Relaxed structures from a DFT study of these cases:
- a single Cu adatom on bare monoclinic HfO2(-111)
- a 2-atom Cu cluster on bare monoclinic HfO2(-111)
- a 3-atom Cu cluster on bare monoclinic HfO2(-111)
- a 4-atom Cu cluster on bare monoclinic HfO2(-111)
- a 5-atom Cu cluster on bare monoclinic HfO2(-111)
- a 6-atom Cu cluster on bare monoclinic HfO2(-111)

They can include metastable forms and reference structures, such as a clean host or a free molecule. Learned potentials proposed many of the starting structures, and made any amorphous part.

A slab (Cu5Hf36O72, net moment 1 μB), relaxed in r2SCAN+rVV10 with the first 36 atoms held:
113
Lattice="11.8704 0 0 -4.9449 11.0328 0 0 0 27.3" pbc="T T F"
O 7.924 3.174 2
O 2.319 6.852 2
O -3.286 10.529 2
O 10.59 0.416 2.448
O 4.985 4.093 2.448
O -0.62 7.771 2.448
O 4.385 0.5 2.553
O -1.22 4.177 2.553
O 5.045 7.855 2.553
O 8.164 0.628 2.949
Hf 9.442 2.306 2.904
O 2.559 4.306 2.949
Hf 3.837 5.984 2.904
O -3.046 7.983 2.949
Hf -1.768 9.662 2.904
O 1.771 1.988 3.136
O 8.036 5.665 3.136
O 2.431 9.343 3.136
Hf 3.79 2.556 3.16
Hf -1.815 6.234 3.16
Hf 4.451 9.911 3.16
Hf 6.25 0.095 3.445
Hf 0.579 0.316 3.425
Hf 0.645 3.772 3.445
Hf 6.844 3.994 3.425
Hf 6.91 7.45 3.445
Hf 1.239 7.671 3.425
O 5.826 2.098 3.943
O 0.221 5.776 3.943
O 6.486 9.454 3.943
O -0.571 2.208 4.154
O 5.695 5.886 4.154
O 0.09 9.564 4.154
O 8.513 3.06 4.492
O 2.908 6.738 4.492
O -2.697 10.416 4.492
O 3.733 2.914 5.118
O -1.863 6.574 5.131
O 4.401 10.271 5.134
O 6.637 0.158 5.497
O 1.03 3.864 5.495
O 7.302 7.534 5.498
O 0.229 0.267 5.733
O 6.494 3.95 5.73
O 0.899 7.627 5.734
Hf -0.121 5.696 6.032
Hf 6.14 9.385 6.03
Hf 5.489 2.03 6.051
O 4.217 0.423 6.19
O -1.395 4.111 6.209
O 4.868 7.792 6.152
Hf -0.274 2.252 6.275
Hf 5.98 5.916 6.275
Hf 0.373 9.601 6.267
Hf 8.527 3.507 6.512
Hf 2.94 7.223 6.479
Hf -2.672 10.902 6.489
O 9.671 1.674 6.596
O 4.048 5.368 6.61
O -1.573 9.03 6.562
Hf 2.78 3.752 6.743
Hf -2.832 7.447 6.729
Hf 8.371 0.113 6.757
O 1.759 1.843 7.046
O 8.05 5.505 7.047
O 2.432 9.208 7.07
O 7.242 1.91 7.23
O 1.621 5.608 7.28
O -3.991 9.283 7.279
O 4.438 2.847 7.605
O -1.075 6.579 7.644
O 5.174 10.217 7.659
O 6.068 6.547 8.25
O -0.218 2.784 8.28
O 0.387 10.017 8.291
O 3.236 7.282 8.601
O -2.362 10.917 8.605
O 8.855 3.551 8.681
O -3.169 7.366 8.822
O 8.061 0.062 8.86
O 2.454 3.704 8.864
O 6.403 3.855 9.093
Hf 7.727 5.434 9.24
Hf 2.017 5.709 9.321
Hf 2.107 9.136 9.272
Hf -3.597 9.359 9.327
Hf 1.425 1.808 9.351
Hf 7.552 2.044 9.45
O 0.243 0.12 9.596
O 5.624 1.447 9.566
Hf 4.476 3.241 9.63
Hf -1.125 6.94 9.608
O 0.907 7.512 9.636
Hf 5.162 10.573 9.623
Hf 5.068 7.173 9.829
Hf -0.585 10.859 9.822
Hf -1.135 3.534 9.868
O 0.122 5.206 9.865
O 6.392 8.829 9.931
O 9.694 1.6 10.213
O 3.882 5.358 10.204
O -1.734 8.97 10.222
O 3.269 1.658 10.329
O -2.315 5.404 10.29
O 3.933 9.024 10.294
O 0.377 2.643 10.777
O 6.566 6.173 10.767
O 0.983 9.974 10.797
Cu 6.256 4.46 11.587
Cu 8.795 1.347 11.869
Cu 1.99 11.013 11.957
Cu 6.677 2.336 12.163
Cu 7.676 1.048 13.902

A slab (Cu5Hf36O72, net moment 1 μB), relaxed in r2SCAN+rVV10 with the first 36 atoms held:
113
Lattice="11.8704 0 0 -4.9449 11.0328 0 0 0 27.3" pbc="T T F"
O 7.924 3.174 2
O 2.319 6.852 2
O -3.286 10.529 2
O 10.59 0.416 2.448
O 4.985 4.093 2.448
O -0.62 7.771 2.448
O 4.385 0.5 2.553
O -1.22 4.177 2.553
O 5.045 7.855 2.553
O 8.164 0.628 2.949
Hf 9.442 2.306 2.904
O 2.559 4.306 2.949
Hf 3.837 5.984 2.904
O -3.046 7.983 2.949
Hf -1.768 9.662 2.904
O 1.771 1.988 3.136
O 8.036 5.665 3.136
O 2.431 9.343 3.136
Hf 3.79 2.556 3.16
Hf -1.815 6.234 3.16
Hf 4.451 9.911 3.16
Hf 6.25 0.095 3.445
Hf 0.579 0.316 3.425
Hf 0.645 3.772 3.445
Hf 6.844 3.994 3.425
Hf 6.91 7.45 3.445
Hf 1.239 7.671 3.425
O 5.826 2.098 3.943
O 0.221 5.776 3.943
O 6.486 9.454 3.943
O -0.571 2.208 4.154
O 5.695 5.886 4.154
O 0.09 9.564 4.154
O 8.513 3.06 4.492
O 2.908 6.738 4.492
O -2.697 10.416 4.492
O 3.73 2.897 5.133
O -1.867 6.569 5.127
O 4.399 10.246 5.131
O 6.635 0.178 5.498
O 1.032 3.844 5.499
O 7.296 7.541 5.497
O 0.229 0.264 5.727
O 6.494 3.945 5.738
O 0.884 7.618 5.734
Hf 5.475 2.03 6.032
Hf -0.1 5.696 6.04
Hf 6.142 9.376 6.033
O 4.217 0.426 6.197
O -1.383 4.104 6.221
O 4.869 7.788 6.206
Hf -0.288 2.236 6.27
Hf 5.978 5.93 6.287
Hf 0.378 9.593 6.275
Hf 8.538 3.529 6.482
Hf 2.922 7.195 6.515
Hf -2.669 10.896 6.491
O 9.633 1.668 6.559
O 4.052 5.351 6.587
O -1.57 9.037 6.578
Hf 8.368 0.073 6.737
Hf -2.832 7.441 6.728
Hf 2.768 3.772 6.769
O 8.043 5.51 7.041
O 2.423 9.186 7.042
O 1.748 1.837 7.061
O 7.218 1.919 7.274
O 1.628 5.592 7.272
O -3.986 9.288 7.279
O 4.5 2.86 7.642
O -1.098 6.577 7.619
O 5.185 10.252 7.645
O -0.294 2.629 8.304
O 6.068 6.464 8.278
O 0.398 10.049 8.292
O 8.824 3.566 8.606
O -2.394 10.958 8.624
O 3.211 7.276 8.661
O -3.16 7.367 8.825
O 3.08 11.031 8.822
O 2.413 3.642 8.852
Hf 1.411 1.76 9.307
Hf 7.591 1.988 9.323
Hf 7.699 5.455 9.282
Hf 2.075 9.114 9.34
Hf -3.597 9.369 9.327
Hf 2.026 5.671 9.456
Hf 4.504 3.218 9.629
O 6.512 3.79 9.602
Hf -1.137 6.89 9.586
O 0.854 7.45 9.605
Hf 5.126 10.6 9.611
O 0.223 0.128 9.676
O 0.032 5.104 9.679
O 5.69 1.451 9.833
Hf -1.258 3.472 9.831
O 6.373 8.847 9.837
O 4.116 5.248 9.864
Hf 5.053 7.214 9.868
Hf -0.514 10.778 9.9
O 9.454 1.607 10.224
O -1.737 8.967 10.221
O -2.348 5.349 10.313
O 3.948 9.078 10.306
O 3.222 1.599 10.431
O 0.287 2.626 10.824
O 6.679 6.316 10.786
O 1.001 9.926 10.786
Cu 1.284 4.112 11.592
Cu 3.288 5.237 11.936
Cu 3.243 2.808 12.012
Cu 5.662 5.601 12.197
Cu 4.581 4.037 13.469

A slab (Cu5Hf36O72, net moment 1 μB), relaxed in r2SCAN+rVV10 with the first 36 atoms held:
113
Lattice="11.8704 0 0 -4.9449 11.0328 0 0 0 27.3" pbc="T T F"
O 7.924 3.174 2
O 2.319 6.852 2
O -3.286 10.529 2
O 10.59 0.416 2.448
O 4.985 4.093 2.448
O -0.62 7.771 2.448
O 4.385 0.5 2.553
O -1.22 4.177 2.553
O 5.045 7.855 2.553
O 8.164 0.628 2.949
Hf 9.442 2.306 2.904
O 2.559 4.306 2.949
Hf 3.837 5.984 2.904
O -3.046 7.983 2.949
Hf -1.768 9.662 2.904
O 1.771 1.988 3.136
O 8.036 5.665 3.136
O 2.431 9.343 3.136
Hf 3.79 2.556 3.16
Hf -1.815 6.234 3.16
Hf 4.451 9.911 3.16
Hf 6.25 0.095 3.445
Hf 0.579 0.316 3.425
Hf 0.645 3.772 3.445
Hf 6.844 3.994 3.425
Hf 6.91 7.45 3.445
Hf 1.239 7.671 3.425
O 5.826 2.098 3.943
O 0.221 5.776 3.943
O 6.486 9.454 3.943
O -0.571 2.208 4.154
O 5.695 5.886 4.154
O 0.09 9.564 4.154
O 8.513 3.06 4.492
O 2.908 6.738 4.492
O -2.697 10.416 4.492
O 3.735 2.877 5.132
O -1.864 6.591 5.129
O 4.379 10.257 5.126
O 6.645 0.182 5.504
O 1.03 3.849 5.496
O 7.297 7.516 5.496
O 0.227 0.273 5.729
O 6.497 3.937 5.736
O 0.902 7.636 5.743
Hf 5.497 2.013 6.041
Hf -0.126 5.706 6.026
Hf 6.153 9.381 6.034
O 4.212 0.432 6.205
O -1.393 4.114 6.184
O 4.885 7.771 6.217
Hf -0.295 2.245 6.285
Hf 5.974 5.91 6.267
Hf 0.387 9.616 6.289
Hf 8.535 3.53 6.489
O 4.018 5.341 6.525
Hf 2.934 7.221 6.495
Hf -2.68 10.871 6.5
O 9.642 1.687 6.574
O -1.539 9.031 6.591
Hf 2.769 3.76 6.722
Hf -2.839 7.462 6.742
Hf 8.389 0.09 6.781
O 1.749 1.828 7.063
O 8.038 5.525 7.055
O 2.428 9.214 7.11
O -3.961 9.278 7.24
O 7.219 1.92 7.314
O 1.596 5.587 7.273
O 4.518 2.897 7.641
O -1.09 6.553 7.644
O 5.133 10.221 7.574
O -0.289 2.751 8.314
O 5.952 6.208 8.3
O 0.437 10.165 8.298
O 8.85 3.592 8.597
O 3.242 7.158 8.573
O -2.377 10.918 8.65
O 2.411 3.68 8.818
O -3.178 7.375 8.833
O 8.188 0.09 8.976
Hf 1.42 1.743 9.262
Hf 7.719 5.446 9.28
Hf 1.988 5.663 9.318
O 0.141 0.093 9.358
Hf 7.58 2.08 9.427
O 6.299 8.662 9.45
Hf 2.044 9.164 9.369
Hf -3.575 9.359 9.431
Hf 4.455 3.24 9.604
Hf -1.121 6.933 9.599
O 0.904 7.482 9.578
Hf 5.178 10.319 9.61
O 6.478 3.843 9.661
Hf 4.996 7.049 9.831
O 5.688 1.515 9.883
Hf -1.229 3.556 9.903
O 0.112 5.17 9.943
Hf -0.542 10.86 9.899
O -1.586 8.917 10.122
O 3.263 1.725 10.278
O 3.846 5.257 10.257
O -2.334 5.403 10.309
O 3.9 8.845 10.308
O 9.153 2.254 10.731
O 0.306 2.522 10.801
O 6.652 6.327 10.812
O 1.001 9.988 10.792
Cu 9.855 0.83 11.782
Cu 0.395 0.861 11.796
Cu 7.264 7.868 11.756
Cu -3.37 9.827 12.108
Cu 6.158 9.951 12.321

A slab (Cu5Hf36O72, net moment 1 μB), relaxed in PBEsol with the first 36 atoms held:
113
Lattice="11.8704 0 0 -4.9449 11.0328 0 0 0 27.3" pbc="T T F"
O 7.924 3.174 2
O 2.319 6.852 2
O -3.286 10.529 2
O 10.59 0.416 2.448
O 4.985 4.093 2.448
O -0.62 7.771 2.448
O 4.385 0.5 2.553
O -1.22 4.177 2.553
O 5.045 7.855 2.553
O 8.164 0.628 2.949
Hf 9.442 2.306 2.904
O 2.559 4.306 2.949
Hf 3.837 5.984 2.904
O -3.046 7.983 2.949
Hf -1.768 9.662 2.904
O 1.771 1.988 3.136
O 8.036 5.665 3.136
O 2.431 9.343 3.136
Hf 3.79 2.556 3.16
Hf -1.815 6.234 3.16
Hf 4.451 9.911 3.16
Hf 6.25 0.095 3.445
Hf 0.579 0.316 3.425
Hf 0.645 3.772 3.445
Hf 6.844 3.994 3.425
Hf 6.91 7.45 3.445
Hf 1.239 7.671 3.425
O 5.826 2.098 3.943
O 0.221 5.776 3.943
O 6.486 9.454 3.943
O -0.571 2.208 4.154
O 5.695 5.886 4.154
O 0.09 9.564 4.154
O 8.513 3.06 4.492
O 2.908 6.738 4.492
O -2.697 10.416 4.492
O 3.735 2.902 5.131
O -1.868 6.583 5.121
O 4.397 10.244 5.133
O 6.636 0.18 5.495
O 1.033 3.85 5.5
O 7.292 7.541 5.494
O 0.233 0.265 5.729
O 6.495 3.939 5.733
O 0.888 7.621 5.728
Hf 5.478 2.022 6.019
Hf -0.115 5.703 6.046
Hf 6.138 9.366 6.029
O 4.202 0.43 6.167
O -1.389 4.098 6.187
O 4.869 7.784 6.208
Hf -0.284 2.246 6.266
Hf 5.99 5.928 6.284
Hf 0.37 9.595 6.266
Hf 8.537 3.538 6.488
Hf 2.92 7.188 6.514
Hf -2.678 10.893 6.479
O 9.643 1.668 6.564
O 4.056 5.353 6.581
O -1.567 9.041 6.598
Hf 8.377 0.086 6.735
Hf -2.832 7.428 6.743
Hf 2.765 3.792 6.761
O 8.034 5.512 7.037
O 2.421 9.188 7.045
O 1.758 1.845 7.062
O 7.224 1.914 7.277
O 1.634 5.598 7.266
O -3.994 9.277 7.28
O 4.51 2.864 7.634
O -1.157 6.529 7.608
O 5.178 10.243 7.648
O -0.274 2.686 8.288
O 6.054 6.427 8.281
O 0.435 10.178 8.254
O 8.852 3.553 8.603
O -2.403 10.946 8.603
O 3.253 7.279 8.658
O 2.43 3.712 8.843
O 3.095 11.021 8.83
O -3.162 7.376 8.855
O 0.79 7.519 9.183
Hf 2.08 9.11 9.245
Hf 1.434 1.782 9.276
Hf 7.621 1.995 9.321
Hf 7.676 5.458 9.336
Hf -3.614 9.375 9.322
Hf 1.987 5.725 9.458
O 0.219 0.151 9.636
Hf 4.5 3.19 9.595
O 6.527 3.763 9.625
O 0.034 5.148 9.63
Hf -1.156 6.908 9.616
Hf 5.131 10.61 9.613
Hf -1.23 3.505 9.829
Hf -0.57 10.858 9.815
O 5.726 1.449 9.88
Hf 5.117 7.166 9.913
O 6.351 8.876 9.871
O 4.172 5.208 10.004
O 9.488 1.604 10.216
O -1.747 9.023 10.213
O 3.264 1.651 10.287
O -2.337 5.33 10.314
O 3.904 9.106 10.41
O 0.346 2.636 10.802
O 6.658 6.3 10.78
O 0.929 9.921 10.775
Cu 1.464 3.879 11.711
Cu 2.925 7.756 11.661
Cu 0.588 8.287 11.686
Cu 3.299 5.332 11.765
Cu 1.208 6.165 12.222

A slab (Cu5Hf36O72, net moment 1 μB), relaxed in rev-vdW-DF2 with the first 36 atoms held:
113
Lattice="11.8704 0 0 -4.9449 11.0328 0 0 0 27.3" pbc="T T F"
O 7.924 3.174 2
O 2.319 6.852 2
O -3.286 10.529 2
O 10.59 0.416 2.448
O 4.985 4.093 2.448
O -0.62 7.771 2.448
O 4.385 0.5 2.553
O -1.22 4.177 2.553
O 5.045 7.855 2.553
O 8.164 0.628 2.949
Hf 9.442 2.306 2.904
O 2.559 4.306 2.949
Hf 3.837 5.984 2.904
O -3.046 7.983 2.949
Hf -1.768 9.662 2.904
O 1.771 1.988 3.136
O 8.036 5.665 3.136
O 2.431 9.343 3.136
Hf 3.79 2.556 3.16
Hf -1.815 6.234 3.16
Hf 4.451 9.911 3.16
Hf 6.25 0.095 3.445
Hf 0.579 0.316 3.425
Hf 0.645 3.772 3.445
Hf 6.844 3.994 3.425
Hf 6.91 7.45 3.445
Hf 1.239 7.671 3.425
O 5.826 2.098 3.943
O 0.221 5.776 3.943
O 6.486 9.454 3.943
O -0.571 2.208 4.154
O 5.695 5.886 4.154
O 0.09 9.564 4.154
O 8.513 3.06 4.492
O 2.908 6.738 4.492
O -2.697 10.416 4.492
O 3.733 2.909 5.146
O -1.87 6.587 5.137
O 4.393 10.246 5.146
O 6.642 0.181 5.509
O 1.039 3.852 5.514
O 7.298 7.543 5.508
O 0.23 0.264 5.751
O 6.49 3.939 5.754
O 0.886 7.62 5.751
Hf 5.478 2.027 6.04
Hf 6.139 9.37 6.05
Hf -0.113 5.706 6.069
O 4.201 0.43 6.183
O -1.391 4.099 6.205
O 4.866 7.783 6.224
Hf -0.285 2.248 6.29
Hf 5.991 5.931 6.311
Hf 0.371 9.598 6.29
Hf 8.534 3.535 6.51
Hf 2.919 7.185 6.536
Hf -2.679 10.887 6.501
O 9.641 1.664 6.587
O 4.055 5.348 6.611
O -1.566 9.035 6.621
Hf 8.374 0.08 6.762
Hf 2.762 3.783 6.79
Hf -2.832 7.419 6.772
O 1.759 1.842 7.089
O 8.033 5.511 7.066
O 2.421 9.185 7.078
O 7.215 1.913 7.314
O 1.628 5.595 7.31
O -4.001 9.27 7.319
O 4.509 2.849 7.679
O -1.148 6.52 7.654
O 5.181 10.236 7.689
O -0.283 2.678 8.329
O 6.048 6.431 8.324
O 0.427 10.171 8.298
O 8.856 3.553 8.638
O -2.396 10.941 8.635
O 3.256 7.28 8.701
O 2.423 3.702 8.891
O -3.16 7.368 8.9
O 3.094 11.023 8.869
Hf 1.431 1.777 9.326
O 0.798 7.511 9.275
Hf 2.083 9.111 9.299
Hf 7.616 1.994 9.373
Hf 7.674 5.462 9.393
Hf -3.617 9.369 9.374
Hf 1.997 5.713 9.514
O 0.218 0.147 9.69
Hf 4.493 3.186 9.652
O 6.517 3.767 9.666
O 0.041 5.139 9.708
Hf -1.155 6.903 9.678
Hf 5.128 10.611 9.668
O 5.726 1.442 9.948
Hf -1.235 3.495 9.892
O 6.35 8.868 9.934
Hf -0.575 10.848 9.879
Hf 5.105 7.166 9.974
O 4.141 5.206 10.066
O 9.476 1.605 10.293
O -1.756 9.019 10.285
O 3.254 1.641 10.362
O -2.343 5.325 10.392
O 3.898 9.116 10.467
O 6.652 6.293 10.849
O 0.93 9.9 10.84
O 0.345 2.623 10.864
Cu 2.933 7.751 11.809
Cu 1.464 3.834 11.858
Cu 3.303 5.305 11.901
Cu 0.568 8.309 11.878
Cu 1.188 6.149 12.373

A slab (Cu5Hf36O72, net moment 1 μB), relaxed in PBEsol with the first 36 atoms held:
113
Lattice="11.8704 0 0 -4.9449 11.0328 0 0 0 27.3" pbc="T T F"
O 7.924 3.174 2
O 2.319 6.852 2
O -3.286 10.529 2
O 10.59 0.416 2.448
O 4.985 4.093 2.448
O -0.62 7.771 2.448
O 4.385 0.5 2.553
O -1.22 4.177 2.553
O 5.045 7.855 2.553
O 8.164 0.628 2.949
Hf 9.442 2.306 2.904
O 2.559 4.306 2.949
Hf 3.837 5.984 2.904
O -3.046 7.983 2.949
Hf -1.768 9.662 2.904
O 1.771 1.988 3.136
O 8.036 5.665 3.136
O 2.431 9.343 3.136
Hf 3.79 2.556 3.16
Hf -1.815 6.234 3.16
Hf 4.451 9.911 3.16
Hf 6.25 0.095 3.445
Hf 0.579 0.316 3.425
Hf 0.645 3.772 3.445
Hf 6.844 3.994 3.425
Hf 6.91 7.45 3.445
Hf 1.239 7.671 3.425
O 5.826 2.098 3.943
O 0.221 5.776 3.943
O 6.486 9.454 3.943
O -0.571 2.208 4.154
O 5.695 5.886 4.154
O 0.09 9.564 4.154
O 8.513 3.06 4.492
O 2.908 6.738 4.492
O -2.697 10.416 4.492
O 3.732 2.91 5.118
O -1.864 6.571 5.13
O 4.399 10.267 5.133
O 6.635 0.159 5.495
O 1.028 3.865 5.493
O 7.298 7.534 5.497
O 0.23 0.266 5.729
O 6.495 3.948 5.725
O 0.9 7.625 5.73
Hf 5.486 2.025 6.045
Hf -0.125 5.689 6.026
Hf 6.136 9.38 6.024
O 4.213 0.42 6.187
O -1.4 4.108 6.2
O 4.865 7.788 6.155
Hf -0.273 2.254 6.271
Hf 5.982 5.916 6.272
Hf 0.376 9.602 6.266
Hf 8.521 3.502 6.513
Hf 2.934 7.219 6.479
Hf -2.677 10.898 6.487
O 9.673 1.674 6.599
O 4.046 5.369 6.606
O -1.571 9.03 6.565
Hf 2.78 3.753 6.746
Hf -2.833 7.447 6.731
Hf 8.372 0.116 6.759
O 1.755 1.841 7.046
O 8.046 5.503 7.046
O 2.427 9.207 7.071
O 7.24 1.906 7.227
O 1.62 5.604 7.277
O -3.99 9.279 7.274
O 4.44 2.847 7.601
O -1.08 6.573 7.638
O 5.172 10.218 7.651
O 6.065 6.54 8.249
O -0.208 2.808 8.27
O 0.389 10.03 8.286
O 3.231 7.283 8.602
O -2.367 10.916 8.603
O 8.854 3.545 8.682
O -3.174 7.361 8.819
O 8.063 0.062 8.858
O 2.455 3.704 8.861
O 6.405 3.844 9.087
Hf 7.724 5.426 9.238
Hf 1.423 1.804 9.341
Hf 2.016 5.71 9.317
Hf 2.105 9.135 9.268
Hf -3.598 9.357 9.319
Hf 7.551 2.042 9.454
O 0.24 0.115 9.586
O 5.622 1.445 9.576
Hf 4.472 3.239 9.627
Hf -1.13 6.937 9.598
O 0.9 7.511 9.618
Hf 5.159 10.567 9.616
Hf 5.066 7.17 9.823
Hf -0.59 10.857 9.817
Hf -1.131 3.534 9.863
O 0.125 5.211 9.889
O 6.391 8.827 9.931
O 9.701 1.594 10.217
O 3.877 5.359 10.2
O -1.737 8.965 10.211
O 3.267 1.657 10.317
O -2.314 5.4 10.278
O 3.935 9.02 10.285
O 0.377 2.636 10.768
O 6.561 6.173 10.766
O 0.968 9.956 10.795
Cu 6.246 4.459 11.55
Cu 8.774 1.334 11.849
Cu 1.956 11.017 11.934
Cu 6.67 2.343 12.149
Cu 7.651 1.03 13.884

A slab (Cu5Hf36O72, net moment 1 μB), relaxed in rev-vdW-DF2 with the first 36 atoms held:
113
Lattice="11.8704 0 0 -4.9449 11.0328 0 0 0 27.3" pbc="T T F"
O 7.924 3.174 2
O 2.319 6.852 2
O -3.286 10.529 2
O 10.59 0.416 2.448
O 4.985 4.093 2.448
O -0.62 7.771 2.448
O 4.385 0.5 2.553
O -1.22 4.177 2.553
O 5.045 7.855 2.553
O 8.164 0.628 2.949
Hf 9.442 2.306 2.904
O 2.559 4.306 2.949
Hf 3.837 5.984 2.904
O -3.046 7.983 2.949
Hf -1.768 9.662 2.904
O 1.771 1.988 3.136
O 8.036 5.665 3.136
O 2.431 9.343 3.136
Hf 3.79 2.556 3.16
Hf -1.815 6.234 3.16
Hf 4.451 9.911 3.16
Hf 6.25 0.095 3.445
Hf 0.579 0.316 3.425
Hf 0.645 3.772 3.445
Hf 6.844 3.994 3.425
Hf 6.91 7.45 3.445
Hf 1.239 7.671 3.425
O 5.826 2.098 3.943
O 0.221 5.776 3.943
O 6.486 9.454 3.943
O -0.571 2.208 4.154
O 5.695 5.886 4.154
O 0.09 9.564 4.154
O 8.513 3.06 4.492
O 2.908 6.738 4.492
O -2.697 10.416 4.492
O 3.729 2.915 5.133
O -1.868 6.573 5.145
O 4.397 10.272 5.148
O 6.64 0.161 5.509
O 1.033 3.866 5.507
O 7.305 7.536 5.511
O 6.492 3.947 5.747
O 0.226 0.264 5.75
O 0.895 7.623 5.751
Hf -0.124 5.693 6.048
Hf 6.137 9.384 6.045
Hf 5.486 2.028 6.067
O 4.211 0.42 6.204
O -1.402 4.107 6.223
O 4.862 7.788 6.169
Hf -0.272 2.256 6.297
Hf 5.982 5.92 6.296
Hf 0.375 9.603 6.289
Hf 8.519 3.498 6.535
Hf 2.932 7.214 6.499
Hf -2.68 10.892 6.509
O 9.672 1.668 6.624
O 4.046 5.364 6.631
O -1.574 9.024 6.584
Hf 8.369 0.107 6.788
Hf 2.78 3.744 6.775
Hf -2.834 7.438 6.761
O 1.756 1.837 7.074
O 8.043 5.5 7.08
O 2.427 9.205 7.097
O 7.233 1.903 7.268
O 1.613 5.599 7.317
O -3.998 9.273 7.315
O 4.443 2.838 7.644
O -1.077 6.564 7.684
O 5.173 10.205 7.695
O -0.217 2.795 8.317
O 6.054 6.536 8.292
O 0.381 10.02 8.328
O 3.234 7.281 8.635
O -2.36 10.913 8.639
O 8.857 3.545 8.721
O 8.058 0.056 8.907
O 2.455 3.697 8.908
O -3.173 7.356 8.866
O 6.402 3.841 9.159
Hf 7.719 5.426 9.293
Hf 2.102 9.132 9.318
Hf 1.422 1.802 9.399
Hf 2.012 5.706 9.369
Hf -3.6 9.354 9.373
Hf 7.554 2.035 9.514
O 0.236 0.115 9.636
O 5.622 1.439 9.638
Hf 4.469 3.235 9.689
Hf -1.135 6.93 9.661
O 0.897 7.508 9.68
Hf 5.156 10.563 9.671
Hf -1.141 3.523 9.926
O 0.12 5.199 9.941
Hf 5.059 7.165 9.886
Hf -0.593 10.848 9.881
O 6.39 8.822 9.995
O 9.688 1.59 10.281
O 3.867 5.358 10.272
O -1.746 8.963 10.289
O 3.262 1.648 10.398
O -2.325 5.391 10.36
O 3.925 9.015 10.36
O 0.378 2.628 10.84
O 6.563 6.168 10.83
O 0.978 9.957 10.857
Cu 6.245 4.465 11.701
Cu 8.798 1.315 11.965
Cu 1.968 10.968 12.077
Cu 6.667 2.321 12.259
Cu 7.688 1.009 14.038

A slab (Cu6Hf36O72), relaxed in r2SCAN+rVV10 with the first 36 atoms held:
114
Lattice="11.8704 0 0 -4.9449 11.0328 0 0 0 27.3" pbc="T T F"
O 7.924 3.174 2
O 2.319 6.852 2
O -3.286 10.529 2
O 10.59 0.416 2.448
O 4.985 4.093 2.448
O -0.62 7.771 2.448
O 4.385 0.5 2.553
O -1.22 4.177 2.553
O 5.045 7.855 2.553
O 8.164 0.628 2.949
Hf 9.442 2.306 2.904
O 2.559 4.306 2.949
Hf 3.837 5.984 2.904
O -3.046 7.983 2.949
Hf -1.768 9.662 2.904
O 1.771 1.988 3.136
O 8.036 5.665 3.136
O 2.431 9.343 3.136
Hf 3.79 2.556 3.16
Hf -1.815 6.234 3.16
Hf 4.451 9.911 3.16
Hf 6.25 0.095 3.445
Hf 0.579 0.316 3.425
Hf 0.645 3.772 3.445
Hf 6.844 3.994 3.425
Hf 6.91 7.45 3.445
Hf 1.239 7.671 3.425
O 5.826 2.098 3.943
O 0.221 5.776 3.943
O 6.486 9.454 3.943
O -0.571 2.208 4.154
O 5.695 5.886 4.154
O 0.09 9.564 4.154
O 8.513 3.06 4.492
O 2.908 6.738 4.492
O -2.697 10.416 4.492
O 3.734 2.902 5.121
O -1.871 6.562 5.133
O 4.396 10.259 5.133
O 6.641 0.173 5.502
O 1.028 3.862 5.496
O 7.3 7.532 5.498
O 0.228 0.264 5.737
O 6.494 3.946 5.733
O 0.891 7.621 5.731
Hf -0.123 5.694 6.032
Hf 6.143 9.383 6.025
Hf 5.493 2.031 6.051
O 4.222 0.422 6.202
O -1.392 4.108 6.219
O 4.87 7.787 6.176
Hf -0.276 2.249 6.291
Hf 5.973 5.916 6.27
Hf 0.374 9.598 6.269
Hf 8.534 3.511 6.513
Hf 2.933 7.219 6.48
Hf -2.67 10.898 6.491
O 9.66 1.673 6.585
O 4.037 5.364 6.591
O -1.573 9.024 6.56
Hf 2.774 3.748 6.742
Hf -2.834 7.442 6.733
Hf 8.37 0.108 6.76
O 1.771 1.837 7.037
O 8.028 5.506 7.055
O 2.423 9.201 7.055
O 7.242 1.927 7.272
O 1.611 5.6 7.281
O -3.988 9.278 7.28
O 4.462 2.876 7.601
O -1.08 6.58 7.647
O 5.173 10.215 7.642
O -0.221 2.731 8.295
O 6.033 6.464 8.274
O 0.366 9.979 8.299
O 3.205 7.27 8.599
O -2.359 10.918 8.612
O 8.846 3.599 8.671
O 8.028 0.015 8.844
O -3.175 7.35 8.825
O 2.438 3.685 8.86
O 6.406 3.824 9.322
Hf 7.697 5.429 9.259
Hf 1.982 5.696 9.321
Hf 2.095 9.13 9.287
Hf -3.593 9.35 9.328
Hf 1.397 1.783 9.351
Hf 7.584 2.025 9.457
O 0.256 0.081 9.646
O 5.617 1.449 9.569
Hf 4.44 3.229 9.626
Hf -1.131 6.944 9.613
Hf 5.157 10.531 9.604
O 0.892 7.495 9.677
O 0.073 5.184 9.842
Hf 5.03 7.16 9.833
Hf -0.566 10.85 9.834
Hf -1.169 3.489 9.926
O 6.39 8.782 9.881
O 9.764 1.512 9.996
O 3.841 5.358 10.202
O -1.731 8.96 10.228
O 3.924 8.995 10.305
O 3.254 1.648 10.378
O -2.36 5.468 10.401
O 0.378 2.623 10.796
O 6.524 6.186 10.803
O 1.019 10.01 10.802
Cu 7.02 0.306 11.718
Cu 8.927 1.77 11.749
Cu 8.581 4.177 11.765
Cu 6.096 4.62 11.82
Cu 6.951 2.553 12.429
Cu 4.674 2.795 12.351
